Relaxed structures: Fm-3m HfN(100) on P63/mmc BaNiO3(10-10)

8 cells of HfN(100) on 3 of BaNiO3(10-10), with [01-3] along [1-213]; the film is strained by +3.6% and −5.0% in the plane and +0.4% along its normal. The learned potential PET-MAD placed the film on the substrate, for up to three pairs of terminations. DFT then relaxed up to 6 Å on each side of the interface, with the rest of the substrate held and the rest of the film rigid, and the same atoms of each slab alone.

The interface (30 Ba, 48 Hf, 48 N, 30 Ni and 90 O atoms), relaxed in r2SCAN+rVV10:
246
Lattice="4.7635 5.6156 0 -9.5271 5.6156 0 0 0 50.4" pbc="T T F"
Ba -1.194 2.812 6.637
O -5.953 5.616 6.628
O -1.189 5.616 6.628
O 3.574 5.616 6.628
Ba -5.957 8.428 6.637
Ba -1.194 8.428 6.637
O -3.57 4.341 7.359
O 1.194 4.341 7.359
O -8.333 6.89 7.358
O -3.569 6.89 7.358
O 1.195 6.89 7.358
O -3.57 9.957 7.359
Ni -9.518 5.617 8.04
Ni -7.149 5.617 8.04
Ni -4.755 5.617 8.04
Ni -2.386 5.617 8.04
Ni 0.009 5.617 8.04
Ni 2.378 5.617 8.04
O -1.187 1.259 8.771
O -5.951 4.358 8.771
O -1.188 4.358 8.771
O 3.576 4.358 8.771
O -5.951 6.875 8.771
O -1.187 6.875 8.771
O -8.332 5.618 9.508
O -3.568 5.618 9.508
O 1.195 5.618 9.508
Ba -3.576 2.808 9.748
Ba 1.188 2.808 9.748
Ba -3.576 8.423 9.748
Ba -5.954 5.616 11.344
Ba -1.191 5.616 11.344
Ba 3.573 5.616 11.344
O -1.191 2.808 11.523
O -5.954 8.423 11.523
O -1.191 8.423 11.523
O 1.191 1.559 12.244
O -3.573 4.057 12.244
O 1.191 4.057 12.244
O -3.573 7.175 12.244
O 1.191 7.175 12.244
O -3.573 9.672 12.244
Ni -4.764 2.808 12.965
Ni -2.382 2.808 12.965
Ni 0 2.808 12.965
Ni 2.382 2.808 12.965
Ni -4.764 8.423 12.965
Ni -2.382 8.423 12.965
O -1.191 1.559 13.686
O -5.954 4.057 13.686
O -1.191 4.057 13.686
O -5.954 7.175 13.686
O -1.191 7.175 13.686
O -5.954 9.672 13.686
O -3.573 2.808 14.407
O 1.191 2.808 14.407
O -3.573 8.423 14.407
Ba -8.336 5.616 14.586
Ba -3.573 5.616 14.586
Ba 1.191 5.616 14.586
Ba -1.191 2.808 16.207
Ba -5.954 8.423 16.207
Ba -1.191 8.423 16.207
O -5.954 5.616 16.386
O -1.191 5.616 16.386
O 3.573 5.616 16.386
O -3.573 4.367 17.108
O 1.191 4.367 17.108
O -8.336 6.864 17.108
O -3.573 6.864 17.108
O 1.191 6.864 17.108
O -3.573 9.982 17.108
Ni 0 0 17.829
Ni -7.145 5.616 17.829
Ni -4.763 5.616 17.829
Ni -2.382 5.616 17.829
Ni 0 5.616 17.829
Ni 2.382 5.616 17.829
O -1.191 1.249 18.55
O -5.954 4.367 18.55
O -1.191 4.367 18.55
O 3.573 4.367 18.55
O -5.954 6.864 18.55
O -1.191 6.864 18.55
O -8.336 5.616 19.271
O -3.573 5.616 19.271
O 1.191 5.616 19.271
Ba -3.573 2.808 19.45
Ba 1.191 2.808 19.45
Ba -3.573 8.423 19.45
Ba -5.954 5.616 21.071
Ba -1.191 5.616 21.071
Ba 3.573 5.616 21.071
O -1.191 2.808 21.25
O -5.954 8.423 21.25
O -1.191 8.423 21.25
O 1.191 1.559 21.971
O -3.573 4.057 21.971
O 1.191 4.057 21.971
O -3.573 7.175 21.971
O 1.191 7.175 21.971
O -3.573 9.672 21.971
Ni -4.764 2.808 22.692
Ni -2.382 2.808 22.692
Ni 0 2.808 22.692
Ni 2.382 2.808 22.692
Ni -4.764 8.423 22.692
Ni -2.382 8.423 22.692
O -1.191 1.559 23.413
O -5.954 4.057 23.413
O -1.191 4.057 23.413
O -5.954 7.175 23.413
O -1.191 7.175 23.413
O -5.954 9.672 23.413
O -3.573 2.808 24.134
O 1.191 2.808 24.134
O -3.573 8.423 24.134
Ba -3.496 5.571 24.162
Ba 1.217 5.65 24.309
Ba -8.532 5.602 24.397
Ba -1.268 2.854 25.835
O 3.527 5.707 25.864
Ba -5.93 8.406 25.999
Ba -1.332 8.636 26.107
O -1.677 5.732 26.305
O -3.596 3.973 26.615
O 0.781 4.582 26.779
O 0.98 7.048 26.827
O -3.883 9.895 26.873
Ni -3.224 5.607 27.141
O -8.306 6.875 27.339
Ni 2.136 5.749 27.394
Ni 4.578 5.688 27.466
O -6.024 5.764 27.472
Ni -0.283 5.879 27.497
O -3.868 7.163 27.693
O -1.409 1.37 28.117
O 3.265 4.463 28.143
Ni -7.344 5.988 28.649
Ni -4.809 5.998 28.76
O -1.03 7.079 28.82
Ba -3.361 2.872 28.934
Ba 1.027 3.167 29.028
Ba -4.064 9.038 29.241
O -5.935 4.966 29.875
O -8.775 6.201 30.058
O -6.299 7.948 30.224
O -1.213 4.211 30.288
O -3.498 6.03 30.253
Hf -1.444 6.179 30.472
O 0.912 6.531 30.778
Hf -4.972 5.322 31.609
Hf 0.224 0.766 31.877
Hf -6.467 7.978 32.084
Hf 1.808 5.232 32.232
N 0.95 2.988 32.303
Hf -1.183 3.657 32.259
N -1.381 8.561 32.265
N -5.554 10.029 32.334
N -1.836 1.56 32.42
N -3.355 4.145 32.396
N -7.303 5.767 32.445
Hf 0.559 7.838 32.378
N -4.486 7.259 32.48
Hf -3.369 9.146 32.479
N -0.443 5.648 32.555
N 1.843 5.052 34.467
N 0.105 0.848 34.614
Hf -1.982 1.525 34.581
Hf 0.963 2.956 34.597
N -1.156 3.622 34.557
Hf -3.246 4.364 34.58
Hf -0.316 5.729 34.594
Hf -7.323 5.772 34.561
Hf -4.402 7.122 34.575
N 0.667 7.838 34.563
N -6.481 7.872 34.599
Hf -1.411 8.528 34.636
N -3.495 9.256 34.559
Hf -5.587 9.986 34.592
N -5.297 5.044 34.652
N -2.36 6.426 34.737
Hf 1.854 5.055 36.826
Hf -3.507 9.262 36.827
Hf 0.073 0.826 36.884
N -2.005 1.551 36.891
N 0.952 2.932 36.894
Hf -1.125 3.636 36.87
N -3.212 4.344 36.887
Hf -5.288 5.041 36.902
N -0.255 5.73 36.91
N -7.363 5.767 36.896
Hf -2.321 6.458 36.922
N -4.418 7.136 36.902
Hf 0.647 7.828 36.854
Hf -6.5 7.875 36.877
N -1.425 8.559 36.916
N -5.592 9.958 36.897
N 0.063 0.834 39.149
Hf -2.021 1.536 39.149
Hf 0.957 2.94 39.149
N -1.128 3.642 39.149
Hf -3.212 4.344 39.149
N -5.296 5.046 39.149
N 1.85 5.046 39.149
Hf -7.38 5.748 39.149
Hf -0.234 5.748 39.149
N -2.318 6.45 39.149
Hf -4.402 7.152 39.149
N -6.486 7.854 39.149
N 0.659 7.854 39.149
Hf -1.425 8.555 39.149
N -3.509 9.257 39.149
Hf -5.593 9.959 39.149
Hf 0.064 0.833 41.4
N -2.018 1.536 41.423
N 0.959 2.94 41.423
Hf -1.127 3.641 41.4
N -3.209 4.344 41.423
Hf -5.295 5.045 41.4
Hf 1.85 5.045 41.4
N -7.377 5.748 41.423
N -0.232 5.748 41.423
Hf -2.318 6.449 41.4
N -4.4 7.152 41.423
Hf -6.486 7.853 41.4
Hf 0.659 7.853 41.4
N -1.423 8.556 41.423
Hf -3.509 9.257 41.4
N -5.591 9.96 41.423
Hf -2.017 1.536 43.566
Hf 0.96 2.94 43.566
Hf -3.208 4.344 43.566
Hf -7.376 5.747 43.566
Hf -0.231 5.747 43.566
Hf -4.399 7.151 43.566
Hf -1.422 8.555 43.566
Hf -5.59 9.959 43.566
N 0.069 0.836 43.767
N -1.122 3.644 43.767
N -5.29 5.048 43.767
N 1.855 5.048 43.767
N -2.313 6.452 43.767
N -6.481 7.856 43.767
N 0.664 7.856 43.767
N -3.504 9.259 43.767

The strained slab of Fm-3m HfN(100) alone (48 Hf and 48 N atoms), relaxed in r2SCAN+rVV10:
96
Lattice="4.7635 5.6156 0 -9.5271 5.6156 0 0 0 25.6" pbc="T T F"
N -2.009 1.527 7.088
N 0.968 2.931 7.088
N -3.2 4.334 7.088
N -7.368 5.738 7.088
N -0.223 5.738 7.088
N -4.391 7.142 7.088
N -1.414 8.546 7.088
N -5.582 9.95 7.088
Hf 0.075 0.825 7.256
Hf -1.116 3.632 7.256
Hf -5.284 5.036 7.256
Hf 1.861 5.036 7.256
Hf -2.307 6.44 7.256
Hf -6.475 7.844 7.256
Hf 0.67 7.844 7.256
Hf -3.498 9.248 7.256
N 0.075 0.825 9.358
N -1.116 3.633 9.358
N -5.284 5.037 9.358
N 1.861 5.037 9.358
N -2.307 6.441 9.358
N -6.475 7.844 9.358
N 0.67 7.844 9.358
N -3.498 9.248 9.358
Hf -2.009 1.527 9.458
Hf 0.968 2.931 9.458
Hf -3.2 4.334 9.458
Hf -7.368 5.738 9.458
Hf -0.223 5.739 9.458
Hf -4.391 7.142 9.458
Hf -1.413 8.546 9.458
Hf -5.582 9.95 9.458
Hf 0.075 0.826 11.618
Hf -1.115 3.633 11.618
Hf -5.284 5.037 11.618
Hf 1.862 5.037 11.618
Hf -2.306 6.441 11.618
Hf -6.474 7.845 11.618
Hf 0.671 7.845 11.618
Hf -3.497 9.249 11.618
N -2.009 1.528 11.728
N 0.969 2.931 11.728
N -3.2 4.335 11.728
N -7.368 5.739 11.728
N -0.222 5.739 11.728
N -4.39 7.143 11.728
N -1.413 8.547 11.728
N -5.581 9.951 11.728
N 0.076 0.826 13.926
Hf -2.008 1.527 13.926
Hf 0.969 2.931 13.926
N -1.115 3.633 13.926
Hf -3.199 4.335 13.926
N -5.283 5.037 13.926
N 1.862 5.037 13.926
Hf -7.367 5.739 13.926
Hf -0.222 5.739 13.926
N -2.306 6.441 13.926
Hf -4.39 7.143 13.926
N -6.474 7.845 13.926
N 0.671 7.845 13.926
Hf -1.413 8.547 13.926
N -3.497 9.249 13.926
Hf -5.581 9.951 13.926
Hf 0.076 0.825 16.177
N -2.006 1.528 16.2
N 0.971 2.932 16.2
Hf -1.115 3.633 16.177
N -3.197 4.335 16.2
Hf -5.283 5.037 16.177
Hf 1.862 5.037 16.177
N -7.365 5.739 16.2
N -0.22 5.739 16.2
Hf -2.306 6.44 16.177
N -4.388 7.143 16.2
Hf -6.474 7.844 16.177
Hf 0.671 7.844 16.177
N -1.411 8.547 16.2
Hf -3.497 9.248 16.177
N -5.579 9.951 16.2
Hf -2.005 1.527 18.343
Hf 0.972 2.931 18.343
Hf -3.196 4.335 18.343
Hf -7.364 5.739 18.343
Hf -0.219 5.739 18.343
Hf -4.387 7.143 18.343
Hf -1.41 8.547 18.343
Hf -5.578 9.951 18.343
N 0.081 0.828 18.544
N -1.11 3.636 18.544
N -5.278 5.039 18.544
N 1.867 5.039 18.544
N -2.301 6.443 18.544
N -6.469 7.847 18.544
N 0.677 7.847 18.544
N -3.492 9.251 18.544
